Relaxed structures from a DFT study of interstitial H near the interface of SiO2 on 4H-SiC(1-100)

They can include metastable forms and reference structures, such as a clean host or a free molecule. Learned potentials proposed many of the starting structures, and made any amorphous part.

A periodic cell (C80H5O69Si112, net moment 1 μB), relaxed in r2SCAN:
266
Lattice="12.3112 0 0 0 10.0772 0 -0.1149 0.7693 25.09" pbc="T T T"
Si 7.621 5.162 0.183
Si 4.526 5.275 0.176
C 7.759 7.066 0.2
C 1.484 7.173 0.235
C 4.601 7.187 0.153
H 3.027 10.023 0.173
Si 1.475 5.282 0.309
Si 10.744 5.135 0.35
C 10.739 7.028 0.375
Si 6.089 2.687 1.136
Si 3.022 2.776 1.122
C 9.147 4.534 1.128
C 6.072 4.572 1.05
Si 3.049 7.756 1.128
Si 6.158 7.768 1.051
Si 12.289 2.642 1.156
Si 9.177 2.69 1.225
C 12.296 4.528 1.172
C 3.03 4.67 1.183
Si 9.208 7.752 1.197
Si 12.277 7.751 1.186
C 3.035 9.624 1.197
C 9.184 9.647 1.179
C 12.227 9.63 1.192
C 6.159 9.651 1.158
Si 1.491 0.187 2.041
Si 4.585 0.197 2.021
C 1.522 2.08 2.029
C 4.545 2.096 2.004
Si 7.656 0.184 2.089
Si 10.716 0.179 2.095
C 7.624 2.08 2.066
C 10.736 2.073 2.07
Si 3.036 5.244 2.946
Si 6.101 5.212 2.873
Si 9.17 5.205 2.915
Si 12.274 5.193 2.947
C 3.044 7.132 2.917
C 6.139 7.111 2.851
C 9.197 7.102 2.948
C 12.277 7.094 2.945
Si 1.504 2.699 3.815
Si 4.56 2.703 3.798
Si 7.637 2.699 3.826
Si 10.731 2.696 3.833
C 1.502 4.589 3.841
C 4.575 4.594 3.804
C 7.632 4.587 3.8
C 10.717 4.583 3.815
Si 1.503 7.74 3.825
Si 4.592 7.746 3.782
Si 7.652 7.729 3.811
Si 10.737 7.725 3.837
C 1.489 9.628 3.821
C 4.583 9.634 3.803
C 7.655 9.617 3.845
C 10.724 9.614 3.853
Si 3.036 0.177 4.7
Si 6.11 0.18 4.709
Si 9.189 0.174 4.732
Si 12.269 0.177 4.722
C 3.033 2.074 4.701
C 6.098 2.074 4.693
C 9.184 2.072 4.71
C 12.272 2.074 4.709
Si 1.491 5.218 5.616
Si 4.573 5.22 5.583
Si 7.641 5.219 5.584
Si 10.721 5.216 5.596
C 1.497 7.113 5.608
C 4.583 7.117 5.571
C 7.65 7.111 5.59
C 10.73 7.108 5.609
Si 3.026 2.697 6.475
Si 6.102 2.696 6.464
Si 9.184 2.697 6.482
Si 12.261 2.697 6.485
C 3.037 4.588 6.495
C 6.102 4.584 6.466
C 9.184 4.587 6.478
C 12.252 4.587 6.496
Si 3.044 7.734 6.483
Si 6.115 7.738 6.476
Si 9.189 7.735 6.491
Si 12.264 7.734 6.502
C 3.031 9.623 6.48
C 6.112 9.625 6.482
C 9.192 9.622 6.503
C 12.265 9.623 6.498
C 4.566 2.071 7.34
C 1.484 2.072 7.365
C 7.642 2.071 7.354
C 10.722 2.078 7.375
Si 1.491 10.255 7.379
Si 4.57 10.252 7.362
Si 7.65 10.255 7.374
Si 10.73 10.256 7.392
Si 6.101 5.216 8.236
C 6.122 7.109 8.249
Si 3.036 5.214 8.284
Si 9.184 5.22 8.259
Si 12.243 5.216 8.28
C 3.045 7.109 8.271
C 9.188 7.112 8.269
C 12.255 7.11 8.287
Si 1.471 2.685 9.141
Si 4.564 2.697 9.099
Si 7.636 2.698 9.123
C 7.634 4.586 9.099
C 4.573 9.609 9.13
Si 10.712 2.704 9.155
C 1.47 4.577 9.15
C 4.589 4.587 9.171
C 10.702 4.596 9.201
Si 1.496 7.736 9.151
Si 4.601 7.725 9.153
Si 7.653 7.739 9.156
Si 10.711 7.737 9.184
C 1.484 9.624 9.161
C 7.656 9.624 9.15
C 10.732 9.623 9.171
C 3.036 2.052 9.965
C 6.084 2.06 9.969
C 9.169 2.07 10.012
Si 3.04 10.23 10.025
Si 6.104 10.253 10.005
Si 9.196 10.263 10.046
C 12.239 2.085 10.053
Si 12.262 10.257 10.081
Si 7.626 5.224 10.848
Si 1.468 5.221 10.915
C 1.502 7.113 10.923
C 4.644 7.103 10.949
C 7.661 7.123 10.943
Si 4.632 5.208 10.984
Si 10.693 5.245 11.01
C 10.695 7.133 10.998
Si 3.004 2.69 11.708
Si 6.048 2.665 11.721
C 3.02 4.578 11.749
Si 9.182 2.671 11.784
C 9.101 4.55 11.777
Si -0.041 7.74 11.81
Si 3.081 7.696 11.778
Si 6.158 7.791 11.849
C 3.058 9.565 11.804
C 6.114 9.665 11.778
C 9.202 9.679 11.837
Si 12.227 2.727 11.86
C 6.191 4.538 11.864
C 12.237 4.625 11.914
Si 9.161 7.805 11.875
C -0.046 9.595 11.881
C 1.478 1.962 12.422
C 7.587 2.103 12.622
C 4.512 2.088 12.657
C 10.699 2.065 12.702
Si 1.537 10.215 12.684
Si 4.569 10.266 12.682
Si 7.633 10.319 12.671
Si 10.747 10.267 12.793
O 8.684 4.945 13.152
O 3.198 6.926 13.242
O -0.021 7.063 13.312
Si 2.998 5.324 13.435
Si 7.145 4.436 13.531
O 6.388 7.486 13.482
O 8.978 7.558 13.512
Si 0.077 5.463 13.604
H 10.657 2.476 13.72
O 7.318 2.822 13.876
H 4.602 9.794 14.084
O 1.562 5.084 14.171
O 1.722 9.69 14.208
O 7.608 9.722 14.192
Si 4.025 2.816 14.281
O 4.073 4.472 14.3
Si 7.667 8.095 14.345
O 10.844 9.798 14.367
O 2.463 2.429 14.635
H 1.873 3.19 14.706
O 11.41 5.109 14.839
O 6.591 5.057 14.881
O 4.831 2.284 15.558
O 2.878 7.756 15.748
Si 1.825 9.006 15.662
O 7.699 7.836 15.941
Si 11.243 9.411 15.897
O 0.3 8.526 15.993
Si 11.464 4.714 16.411
Si 6.241 5.205 16.45
O 11.11 3.136 16.488
O 5.215 6.466 16.519
O 10.012 8.693 16.635
O 2.383 10.132 16.707
O 11.583 0.645 16.76
Si 4.073 7.547 16.846
Si 4.45 2.893 17.017
O 3.106 3.804 17.086
O 0.639 4.912 17.069
O 7.696 5.286 17.083
O 4.707 9.045 17.11
O 10.357 5.522 17.25
O 5.628 3.952 17.291
Si 8.551 8.371 17.252
Si 11.781 2.041 17.473
O 1.026 2.413 17.717
Si 3.665 10.172 17.712
Si 1.677 3.896 17.82
O 4.297 1.571 17.944
Si 8.939 5.566 18.031
O 7.808 9.652 17.97
O 3.305 7.12 18.215
O 8.719 7.165 18.365
O 11.1 2.124 18.926
O 8.923 4.387 19.161
O 3.215 9.619 19.171
O 1.912 4.319 19.36
Si 8.049 10.218 19.507
Si 3.365 8.042 19.55
O 9.624 9.813 19.625
O 7.921 1.803 19.783
O 4.843 7.808 20.148
Si 8.597 3.261 20.319
O 11.718 8.165 20.334
Si 11.328 2.162 20.529
O 2.111 7.641 20.46
O 7.045 9.331 20.484
Si 10.702 9.382 20.747
Si 1.264 4.339 20.843
O 0.254 3.085 20.988
O 0.441 5.737 21.006
Si 0.638 7.348 21.049
O 11.57 0.646 21.061
O 9.952 2.803 21.087
Si 6.134 8.084 21.075
O 6.951 6.684 21.237
O 7.811 4.182 21.438
O 2.472 4.148 21.936
O 9.7 8.976 21.941
Si 7.815 5.651 22.159
O 9.255 6.429 22.348
O 5.505 8.345 22.538
O 0.626 7.877 22.565
Si 9.39 7.894 23.067
O 2.932 8.954 23.111
Si 2.75 4.502 23.489
Si 1.4 8.778 23.642
Si 4.47 8.923 23.613
O 7.315 5.469 23.706
O 0.758 10.29 23.682
O 4.95 10.493 23.739
O 4.097 5.416 23.755
O 7.635 0.893 23.857
O 10.483 0.863 23.889
O 1.456 5.409 23.899
O 8.01 8.242 23.9
H 10.685 5.485 24.032
O 10.664 8.124 24.049
Si 11.974 1.026 24.563
Si 6.16 1.114 24.554
Si 9.059 1.198 24.6
O 2.858 3.254 24.564
O 5.949 2.724 24.744
O -0.099 2.645 24.765
O 9.07 2.821 24.813

A periodic cell (C80H5O69Si112, charge +1), relaxed in r2SCAN:
266
Lattice="12.3112 0 0 0 10.0772 0 -0.1149 0.7693 25.09" pbc="T T T"
Si 7.631 5.176 0.185
Si 4.537 5.289 0.169
C 7.767 7.08 0.201
C 1.497 7.192 0.236
C 4.61 7.202 0.155
H 3.041 10.04 0.17
Si 10.759 5.154 0.344
Si 1.488 5.302 0.307
C 10.749 7.046 0.369
Si 6.169 7.784 1.047
Si 6.103 2.703 1.131
Si 3.035 2.794 1.118
C 6.082 4.588 1.052
C 9.162 4.552 1.126
Si 3.062 7.774 1.124
Si 9.194 2.708 1.219
Si 12.303 2.662 1.152
C -0.002 4.548 1.171
C 3.042 4.687 1.182
Si 9.22 7.77 1.192
Si 12.289 7.771 1.177
C 3.049 9.642 1.195
C 12.242 9.65 1.188
C 6.173 9.667 1.156
C 9.2 9.665 1.174
Si 1.504 0.207 2.034
Si 4.599 0.216 2.014
C 1.535 2.099 2.029
C 4.559 2.114 2.003
Si 7.672 0.202 2.081
Si 10.73 0.198 2.088
C 7.642 2.098 2.063
C 10.751 2.093 2.069
Si 6.117 5.23 2.868
Si 9.188 5.225 2.908
Si 12.29 5.214 2.941
Si 3.051 5.264 2.941
C 6.154 7.13 2.852
C 9.214 7.121 2.946
C 12.292 7.114 2.94
C 3.059 7.151 2.917
Si 1.518 2.72 3.809
Si 4.577 2.723 3.79
Si 7.66 2.719 3.818
Si 10.749 2.716 3.827
C 1.517 4.609 3.84
C 4.591 4.614 3.803
C 7.652 4.607 3.797
C 10.735 4.604 3.814
Si 7.67 7.749 3.803
Si 10.753 7.745 3.829
Si 1.518 7.76 3.817
Si 4.608 7.766 3.775
C 1.505 9.648 3.82
C 7.674 9.637 3.843
C 4.6 9.654 3.802
C 10.742 9.634 3.851
Si 3.051 0.198 4.69
Si 6.129 0.2 4.698
Si 9.209 0.194 4.726
Si 12.285 0.197 4.716
C 3.048 2.094 4.698
C 6.12 2.094 4.683
C 9.207 2.092 4.715
C 12.288 2.095 4.711
Si 1.508 5.241 5.608
Si 4.593 5.242 5.574
Si 7.665 5.24 5.574
Si 10.741 5.239 5.588
C 1.513 7.135 5.607
C 4.6 7.138 5.571
C 7.671 7.132 5.587
C 10.75 7.129 5.608
Si 6.135 2.72 6.441
Si 3.042 2.721 6.461
Si 9.215 2.719 6.483
Si 12.278 2.72 6.48
C 3.055 4.611 6.494
C 6.125 4.606 6.46
C 9.209 4.608 6.479
C 12.272 4.61 6.497
Si -0.03 7.756 6.496
Si 3.059 7.757 6.473
Si 6.136 7.76 6.463
Si 9.21 7.756 6.482
C -0.029 9.644 6.499
C 3.047 9.646 6.479
C 6.133 9.646 6.479
C 9.216 9.644 6.503
C 4.595 2.091 7.309
C 7.668 2.093 7.349
Si 4.59 10.272 7.345
C 1.499 2.095 7.367
C 10.755 2.099 7.401
Si 1.506 10.276 7.372
Si 7.674 10.276 7.364
Si 10.752 10.277 7.394
Si 6.133 5.245 8.219
C 6.143 7.135 8.242
Si 3.054 5.242 8.272
Si 9.212 5.241 8.253
Si 12.259 5.241 8.274
C -0.039 7.134 8.291
C 3.059 7.135 8.271
C 9.21 7.134 8.266
Si 4.628 2.727 9.035
Si 1.48 2.721 9.127
Si 7.676 2.722 9.108
C 7.66 4.609 9.095
Si 4.62 7.753 9.131
Si 7.675 7.762 9.146
C 4.592 9.637 9.126
C 7.679 9.647 9.145
Si 10.752 2.723 9.185
C 1.489 4.605 9.153
C 4.616 4.615 9.163
C 10.729 4.614 9.21
Si 1.51 7.758 9.153
Si 10.726 7.759 9.182
C 1.5 9.65 9.165
C 10.755 9.648 9.183
C 3.073 2.075 9.894
C 6.118 2.086 9.951
C 9.197 2.089 10.025
Si 3.058 10.237 10.014
Si 6.131 10.275 9.989
C -0.01 2.106 10.136
Si -0.029 10.275 10.095
Si 9.213 10.281 10.05
Si 7.654 5.252 10.837
Si 1.463 5.251 10.91
C 1.507 7.137 10.941
C 4.656 7.148 10.929
C 7.672 7.147 10.936
Si 4.682 5.272 10.962
Si 10.708 5.262 11.013
C 10.694 7.15 10.994
Si 3.312 2.87 11.477
Si 6.107 2.7 11.694
C 3.039 4.639 11.745
Si 9.192 2.692 11.793
C 9.117 4.567 11.777
Si 3.098 7.715 11.78
Si 6.171 7.82 11.834
Si 12.252 7.752 11.813
C 3.043 9.599 11.816
C 6.125 9.693 11.762
C 9.204 9.697 11.844
H 2.058 1.898 11.873
Si 12.218 2.764 11.947
C 6.212 4.569 11.853
C -0.052 4.65 11.937
Si 9.16 7.821 11.884
C -0.054 9.61 11.895
C 4.53 2.114 12.583
C 7.598 2.122 12.64
Si 4.583 10.285 12.649
C 10.688 2.083 12.738
Si 7.637 10.332 12.683
C 1.44 1.954 12.822
Si 1.502 10.107 12.77
Si 10.731 10.282 12.814
O 8.701 4.954 13.149
O 3.28 6.951 13.24
O 12.219 7.102 13.319
Si 7.159 4.465 13.529
Si 2.988 5.367 13.473
O 6.363 7.509 13.46
O 8.952 7.568 13.516
Si 0.061 5.507 13.629
H 10.617 2.478 13.762
O 2.117 2.522 13.908
O 7.3 2.848 13.884
Si 3.759 2.782 14.117
H 4.618 9.889 14.069
O 1.555 5.247 14.184
O 7.592 9.727 14.197
O 3.985 4.401 14.322
O 1.715 9.566 14.262
Si 7.634 8.095 14.352
O 10.827 9.813 14.379
O 11.375 5.072 14.812
O 6.622 5.134 14.855
O 4.169 2.055 15.464
Si 1.726 8.889 15.733
O 2.752 7.629 15.804
O 7.611 7.807 15.939
Si 11.163 9.384 15.92
O 0.186 8.451 16.003
Si 11.34 4.665 16.385
Si 6.119 5.121 16.394
O 11.027 3.076 16.454
O 5.069 6.351 16.495
O 9.909 8.67 16.603
O 11.523 0.592 16.808
O 2.255 10.023 16.771
Si 4.199 2.799 16.913
O 5.506 3.721 16.927
Si 3.975 7.458 16.879
O 2.972 3.836 17.093
O 0.47 4.91 17.122
O 10.143 5.446 17.116
O 4.603 8.968 17.09
O 7.45 5.214 17.248
Si 8.467 8.339 17.257
Si 11.706 2.016 17.477
O 0.951 2.401 17.696
Si 3.577 10.095 17.729
Si 1.544 3.906 17.838
O 4.168 1.52 17.906
Si 8.805 5.512 18.029
O 7.746 9.626 17.977
O 3.258 7.051 18.273
O 8.645 7.121 18.346
O 11.048 2.142 18.936
O 8.898 4.353 19.172
O 3.187 9.561 19.206
O 1.81 4.317 19.372
Si 8.019 10.196 19.512
Si 3.341 7.987 19.6
O 9.596 9.779 19.603
O 7.896 1.777 19.794
O 4.83 7.765 20.168
Si 8.568 3.234 20.337
O 11.696 8.141 20.342
Si 11.293 2.148 20.542
O 2.092 7.589 20.511
O 7.024 9.309 20.491
Si 10.677 9.362 20.733
Si 1.211 4.329 20.876
O 0.214 3.065 21.025
O 11.548 10.701 21.036
O 9.916 2.773 21.112
O 0.386 5.721 21.063
Si 0.605 7.329 21.084
Si 6.125 8.059 21.086
O 6.948 6.666 21.243
O 7.794 4.167 21.454
O 2.449 4.146 21.938
O 9.675 8.976 21.933
Si 7.813 5.64 22.169
O 9.251 6.423 22.358
O 5.504 8.333 22.547
O 0.603 7.897 22.585
Si 9.379 7.896 23.065
O 2.938 8.961 23.107
Si 2.752 4.513 23.485
Si 1.406 8.796 23.64
Si 4.475 8.933 23.613
O 7.316 5.469 23.717
O 0.775 10.313 23.681
O 4.964 10.5 23.735
O 4.102 5.426 23.751
O 7.649 0.909 23.854
O 10.499 0.88 23.883
O 1.466 5.428 23.9
O 8.002 8.25 23.9
H 10.704 5.501 24.026
O 10.654 8.142 24.044
Si 6.172 1.127 24.547
Si 11.988 1.048 24.556
Si 9.074 1.216 24.591
O 2.865 3.268 24.565
O 5.961 2.737 24.744
O -0.087 2.667 24.763
O 9.086 2.839 24.808

A periodic cell (C80H5O69Si112, charge +1), relaxed in r2SCAN:
266
Lattice="12.3112 0 0 0 10.0772 0 -0.1149 0.7693 25.09" pbc="T T T"
Si 7.628 5.171 0.184
Si 4.535 5.283 0.17
C 7.765 7.075 0.201
C 1.496 7.186 0.236
C 4.61 7.196 0.152
H 3.041 10.034 0.171
Si 10.755 5.148 0.347
Si 1.485 5.296 0.309
C 10.747 7.04 0.37
Si 6.168 7.778 1.048
Si 6.101 2.697 1.134
Si 3.033 2.787 1.119
C 9.158 4.546 1.128
C 6.08 4.581 1.053
Si 3.061 7.767 1.124
Si 9.19 2.702 1.221
Si 12.301 2.656 1.154
C -0.005 4.541 1.174
C 3.041 4.681 1.184
Si 9.218 7.764 1.193
Si 12.287 7.765 1.178
C 3.048 9.635 1.196
C 12.239 9.643 1.19
C 6.172 9.661 1.157
C 9.197 9.659 1.175
Si 1.503 0.2 2.035
Si 4.598 0.209 2.016
C 1.533 2.092 2.03
C 4.557 2.107 2.004
Si 7.67 0.195 2.083
Si 10.728 0.191 2.089
C 7.638 2.091 2.066
C 10.748 2.086 2.069
Si 6.114 5.222 2.872
Si 9.183 5.217 2.912
Si 12.287 5.206 2.944
Si 3.05 5.256 2.944
C 3.058 7.144 2.917
C 6.152 7.122 2.853
C 9.211 7.113 2.947
C 12.29 7.107 2.942
Si 1.517 2.712 3.81
Si 4.575 2.715 3.793
Si 7.655 2.711 3.823
Si 10.744 2.708 3.828
C 1.516 4.601 3.843
C 4.589 4.605 3.808
C 7.646 4.599 3.805
C 10.73 4.596 3.816
Si 7.667 7.74 3.806
Si 10.751 7.737 3.83
Si 1.517 7.752 3.818
Si 4.607 7.757 3.777
C 1.504 9.64 3.82
C 4.599 9.646 3.803
C 7.672 9.628 3.844
C 10.739 9.626 3.85
Si 3.051 0.189 4.691
Si 6.128 0.191 4.701
Si 9.206 0.186 4.727
Si 12.282 0.189 4.713
C 3.047 2.085 4.699
C 6.117 2.085 4.69
C 9.203 2.084 4.716
C 12.284 2.086 4.707
Si 1.506 5.231 5.613
Si 4.589 5.232 5.581
Si 7.658 5.23 5.585
Si 10.735 5.23 5.591
C 1.512 7.125 5.608
C 4.599 7.128 5.573
C 7.668 7.122 5.59
C 10.746 7.12 5.609
Si 3.044 2.709 6.465
Si 6.128 2.707 6.453
Si 9.209 2.709 6.485
Si 12.273 2.711 6.475
C 3.054 4.599 6.503
C 6.116 4.595 6.477
C 9.203 4.599 6.486
C 12.267 4.6 6.498
Si 3.059 7.746 6.474
Si 6.135 7.747 6.468
Si 9.207 7.747 6.485
Si 12.28 7.747 6.495
C 3.048 9.635 6.478
C 6.134 9.634 6.48
C 9.213 9.635 6.503
C 12.28 9.635 6.495
C 4.592 2.08 7.324
Si 4.593 10.259 7.346
C 1.495 2.086 7.353
C 7.665 2.083 7.356
C 10.749 2.092 7.396
Si 1.504 10.267 7.363
Si 7.673 10.266 7.368
Si 10.75 10.27 7.391
Si 6.121 5.227 8.244
C 6.144 7.116 8.248
Si 3.049 5.229 8.283
Si 9.206 5.232 8.262
Si 12.253 5.231 8.273
C 3.06 7.12 8.273
C 9.209 7.124 8.27
C 12.271 7.123 8.289
Si 1.475 2.704 9.112
Si 4.607 2.704 9.066
Si 7.668 2.708 9.119
C 7.654 4.596 9.109
Si 1.509 7.75 9.143
Si 4.622 7.725 9.136
C 4.601 9.61 9.122
C 7.681 9.635 9.148
Si 10.746 2.717 9.179
C 1.484 4.595 9.155
C 4.593 4.592 9.206
C 10.726 4.609 9.218
Si 7.676 7.751 9.152
Si 10.727 7.753 9.181
C 1.497 9.633 9.15
C 10.756 9.641 9.178
C 3.055 2.036 9.871
C 6.112 2.069 9.963
C 9.196 2.081 10.027
Si 3.06 10.214 9.983
Si 6.132 10.26 9.995
Si 9.216 10.275 10.049
C -0.017 2.103 10.104
Si -0.026 10.275 10.08
Si 7.654 5.24 10.852
Si 1.431 5.263 10.9
C 1.516 7.141 10.939
C 4.656 7.099 10.942
C 7.679 7.136 10.944
Si 4.687 5.212 11.014
Si 10.711 5.264 11.023
C 10.71 7.155 10.997
Si 3.063 2.579 11.561
Si 6.089 2.675 11.709
Si 9.214 2.686 11.798
C 2.972 4.601 11.785
C 9.122 4.563 11.787
Si 3.11 7.735 11.751
Si -0.042 7.78 11.812
Si 6.178 7.8 11.846
C 3.076 9.593 11.783
C 6.138 9.674 11.768
C 9.222 9.696 11.843
Si -0.024 2.754 11.912
C 6.216 4.547 11.882
C -0.043 4.657 11.947
Si 9.174 7.82 11.885
C -0.018 9.639 11.886
C 1.618 2.051 12.626
C 4.524 2.103 12.589
C 7.61 2.113 12.641
H 2.492 4.051 12.625
C 10.741 2.092 12.721
Si 1.565 10.217 12.699
Si 4.601 10.273 12.659
Si 7.654 10.323 12.683
Si 10.759 10.296 12.8
O 8.711 4.936 13.164
O 3.324 7.044 13.255
O 12.227 7.125 13.317
O 6.381 7.49 13.473
O 8.971 7.56 13.515
Si 7.175 4.443 13.553
Si 0.071 5.535 13.631
Si 3.031 5.51 13.59
H 10.675 2.488 13.745
O 2.128 2.625 13.893
O 7.306 2.826 13.896
Si 3.785 2.809 14.122
H 4.617 9.837 14.069
O 1.578 5.343 14.222
O 1.743 9.729 14.229
O 7.606 9.716 14.197
O 4.027 4.455 14.306
Si 7.657 8.086 14.355
O 10.823 9.831 14.368
O 11.393 5.081 14.809
O 6.666 5.119 14.891
O 4.188 2.109 15.483
O 2.792 7.737 15.748
Si 1.758 9 15.678
O 7.649 7.807 15.945
O 0.234 8.514 15.948
Si 11.185 9.411 15.9
Si 11.321 4.68 16.382
Si 6.111 5.175 16.41
O 5.063 6.416 16.435
O 11.016 3.092 16.457
O 9.952 8.674 16.599
O 11.53 0.615 16.8
Si 3.99 7.538 16.848
O 2.276 10.1 16.759
Si 4.184 2.856 16.931
O 5.478 3.793 16.961
O 2.941 3.882 17.07
O 0.436 4.94 17.142
O 10.097 5.454 17.072
O 4.621 9.04 17.094
O 7.398 5.293 17.323
Si 8.508 8.354 17.256
Si 11.7 2.034 17.477
O 0.941 2.431 17.701
Si 3.582 10.155 17.736
Si 1.526 3.938 17.84
O 4.156 1.584 17.932
Si 8.799 5.541 18.041
O 7.774 9.643 17.963
O 3.258 7.109 18.227
O 8.692 7.152 18.363
O 11.041 2.145 18.937
O 8.913 4.366 19.166
O 3.185 9.597 19.203
O 1.817 4.339 19.371
Si 8.025 10.209 19.503
Si 3.338 8.017 19.576
O 9.6 9.794 19.61
O 7.898 1.791 19.783
O 4.825 7.781 20.146
Si 8.57 3.247 20.33
O 11.696 8.154 20.34
Si 11.291 2.157 20.542
O 2.088 7.602 20.48
O 7.021 9.319 20.473
Si 10.678 9.373 20.738
Si 1.213 4.34 20.874
O 0.214 3.077 21.014
O 11.548 10.713 21.044
O 9.915 2.785 21.112
O 0.389 5.733 21.059
Si 0.608 7.341 21.073
Si 6.12 8.07 21.07
O 6.942 6.676 21.233
O 7.788 4.179 21.441
O 2.448 4.149 21.938
O 9.675 8.98 21.936
Si 7.805 5.649 22.162
O 9.245 6.429 22.352
O 5.497 8.34 22.531
O 0.612 7.9 22.576
Si 9.378 7.897 23.065
O 2.937 8.961 23.107
Si 2.75 4.51 23.486
Si 1.407 8.794 23.641
Si 4.475 8.931 23.61
O 7.311 5.473 23.711
O 0.774 10.31 23.683
O 4.963 10.497 23.736
O 4.1 5.421 23.752
O 7.647 0.904 23.854
O 10.497 0.876 23.884
O 1.463 5.422 23.901
O 8.001 8.249 23.901
H 10.698 5.495 24.029
O 10.654 8.135 24.044
Si 6.171 1.122 24.548
Si 11.986 1.042 24.558
Si 9.072 1.211 24.593
O 2.864 3.263 24.564
O 5.96 2.732 24.745
O -0.089 2.662 24.765
O 9.082 2.833 24.81
